Relaxed structures from a DFT study of one Cs atom on free-standing pristine monolayer 1T-HfS2

They can include metastable forms and reference structures, such as a clean host or a free molecule. Learned potentials proposed many of the starting structures, and made any amorphous part.

A slab (CsHf16S32, net moment 1 μB), relaxed in r2SCAN+rVV10:
49
Lattice="14.5334 0 0 -7.2667 12.5863 0 0 0 17" pbc="T T F"
S 11.827 2.653 5.731
S 8.207 8.919 5.734
S 6.387 12.08 5.73
S 0.957 2.659 5.751
S 4.59 2.653 5.761
S 8.191 2.655 5.776
S -0.874 5.789 5.777
S 2.764 5.786 5.785
S 6.392 5.771 5.777
S 10.016 5.785 5.783
S -2.692 8.937 5.777
S 0.943 8.936 5.765
S 4.573 8.922 5.753
S -4.489 12.089 5.751
S -0.876 12.09 5.784
S 2.745 12.088 5.75
Hf -0.874 1.615 7.123
Hf -6.307 11.025 7.126
Hf 4.562 11.027 7.139
Hf 2.785 1.609 7.179
Hf 6.395 1.595 7.231
Hf 10.004 1.608 7.177
Hf -2.693 4.748 7.206
Hf 4.577 4.744 7.231
Hf 8.212 4.743 7.232
Hf 0.946 4.751 7.211
Hf -4.503 7.884 7.207
Hf -0.872 7.889 7.209
Hf 2.758 7.885 7.209
Hf 6.393 7.862 7.181
Hf -2.682 11.033 7.21
Hf 0.938 11.034 7.208
S 0.937 0.544 8.62
S 11.85 0.547 8.611
S -0.873 3.667 8.631
S -4.528 10 8.632
S 2.782 10 8.636
S 6.397 9.994 8.614
S 4.565 0.546 8.652
S 8.226 0.548 8.665
S 2.754 3.682 8.653
S 6.396 3.694 8.668
S 10.035 3.683 8.652
S -2.692 6.838 8.665
S 0.946 6.838 8.655
S 4.585 6.852 8.667
S 8.206 6.851 8.653
S -0.873 9.989 8.654
Cs 6.394 12.096 11.27

A slab (CsHf16S32, net moment 1 μB), relaxed in r2SCAN+rVV10:
49
Lattice="14.5334 0 0 -7.2667 12.5863 0 0 0 17" pbc="T T F"
Cs 0.895 0.527 5.732
S 8.166 2.626 8.337
S -0.91 5.764 8.338
S 2.711 5.765 8.349
S 6.347 5.777 8.338
S 9.985 5.776 8.346
S -2.741 8.934 8.336
S 0.901 8.923 8.33
S 4.54 8.934 8.337
S -0.929 12.07 8.349
S 2.73 12.069 8.339
S 0.902 2.62 8.38
S 4.511 2.616 8.368
S 11.822 2.616 8.365
S 8.166 8.949 8.365
S -4.556 12.074 8.382
S 6.354 12.071 8.391
Hf 6.356 1.582 9.791
Hf 9.975 1.579 9.792
Hf 4.535 4.73 9.789
Hf 8.165 4.727 9.789
Hf 11.792 4.731 9.789
Hf 0.898 4.756 9.818
Hf -0.92 7.874 9.767
Hf 2.718 7.874 9.768
Hf 6.344 7.866 9.791
Hf 9.983 7.867 9.788
Hf -2.711 11.008 9.818
Hf 0.898 11.019 9.766
Hf 4.509 11.008 9.822
Hf 2.73 1.589 9.876
Hf 13.599 1.59 9.866
Hf 8.163 11 9.868
S 8.162 0.52 11.215
S -0.925 3.694 11.243
S 6.345 3.675 11.218
S 9.981 3.676 11.228
S -2.731 6.826 11.212
S 0.896 6.839 11.232
S 4.521 6.825 11.215
S 8.164 6.823 11.23
S -4.541 9.955 11.244
S -0.905 9.959 11.229
S 2.694 9.958 11.219
S 0.891 0.526 11.268
S 4.546 0.519 11.26
S 11.783 0.522 11.261
S 2.714 3.695 11.257
S 6.333 9.96 11.259
